Relaxed structures from a DFT study of gaseous SnOCl; name: chlorooxotin

They can include metastable forms and fragments. An ion may have rearranged or come apart. Learned potentials proposed many of the starting structures.

The neutral form of SnOCl (1 Cl, 1 O and 1 Sn atoms, doublet), relaxed in ωB97X-D3(BJ):
3
pbc="F F F"
Sn 0.322 0.852 0.399
O -1.45 -0.018 0.62
Cl 1.127 -0.835 -1.018

The cation of SnOCl (1 Cl, 1 O and 1 Sn atoms, charge +1, singlet), relaxed in ωB97X-D3(BJ):
3
pbc="F F F"
Sn 0.288 1.23 0.655
O -0.806 -0.35 0.14
Cl 0.518 -0.879 -0.795

The anion of SnOCl (1 Cl, 1 O and 1 Sn atoms, charge -1, singlet), relaxed in ωB97X-D3(BJ):
3
pbc="F F F"
Sn -0.283 0.35 0.791
O 1.288 1.061 0.117
Cl -1.005 -1.411 -0.908
